Relaxed surfaces of LiScZn2S4 (P-3m1)

Miller indices refer to the conventional cell with roughly a = 3.8 Å, c = 12.3 Å. A slab's termination, or an adsorbate's site, needn't be the most stable one. Unless it was free, the lattice is the bulk crystal's, which may come from another functional.

A (0001) slab (1 Li, 4 S, 1 Sc and 2 Zn atoms), relaxed in r2SCAN+rVV10 with the first 3 atoms held:
8
Lattice="3.7285 0 0 -1.8643 3.229 0 0 0 25.7377" pbc="T T F"
S 1.864 1.076 12.277
Sc 0 0 13.676
S 0 2.153 15.075
Li 0 0 7.817
S 0 2.153 8.955
Zn 1.864 1.076 10.085
Zn 0 2.153 17.579
S 1.864 1.076 18.247

A (01-12) slab (4 Li, 16 S, 4 Sc and 8 Zn atoms), relaxed in r2SCAN+rVV10:
32
Lattice="3.7285 0 0 0 14.0265 0 0 0 24.9967" pbc="T T F"
S 1.864 3.777 7.744
S 0 10.536 7.949
Zn 1.864 9.28 8.069
Sc 0 5.236 8.393
S 1.864 7.079 8.44
Li 1.864 12.931 8.404
S 0 0.446 8.458
Zn 1.864 1.757 8.875
Zn 0 10.816 10.298
S 1.864 12.061 10.81
Li 0 0.114 10.917
S 0 5.23 10.871
Sc 1.864 6.975 11.08
S 1.864 1.928 11.29
S 0 8.719 11.341
Zn 0 3.122 11.888
Zn 1.864 12.391 13.109
S 1.864 6.794 13.655
S 0 13.585 13.707
Sc 0 8.538 13.916
Li 1.864 1.373 14.08
S 1.864 10.283 14.125
S 0 3.452 14.186
Zn 1.864 4.697 14.699
Zn 0 13.757 16.122
S 1.864 1.041 16.538
Li 0 2.583 16.593
S 0 8.434 16.557
Sc 1.864 10.277 16.604
Zn 0 6.233 16.928
S 1.864 4.978 17.048
S 0 11.737 17.252

A (01-14) slab (5 Li, 20 S, 5 Sc and 10 Zn atoms), relaxed in r2SCAN+rVV10:
40
Lattice="3.7285 0 0 0 17.9405 0 0 0 24.6938" pbc="T T F"
S 1.864 1.953 7.332
S 1.864 10.55 7.61
Li 0 0.256 7.917
Zn 0 3.052 7.92
S 1.864 7.141 7.881
Sc 0 8.853 8.043
S 1.864 16.099 8.252
Zn 0 14.901 8.693
Zn 1.864 5.787 9.665
S 0 4.323 9.769
S 0 13.005 9.832
Sc 1.864 11.218 9.975
Li 1.864 2.476 10.183
S 0 0.464 10.48
S 0 9.531 10.451
Zn 1.864 17.008 10.478
S 1.864 6.536 11.917
Zn 0 7.908 12.066
S 1.864 15.377 12.104
Li 0 4.649 12.347
Sc 0 13.62 12.347
Zn 0 1.391 12.628
S 1.864 11.862 12.59
S 1.864 2.763 12.777
S 0 8.835 14.213
Zn 1.864 10.232 14.216
S 0 17.708 14.243
Li 1.864 6.822 14.511
Sc 1.864 16.021 14.719
S 0 4.976 14.925
S 0 14.234 14.862
Zn 1.864 3.512 15.029
Zn 0 12.338 16.001
S 1.864 11.14 16.442
Sc 0 0.446 16.651
S 1.864 2.157 16.813
Zn 0 6.247 16.774
Li 0 9.043 16.777
S 1.864 16.689 17.084
S 1.864 7.345 17.362
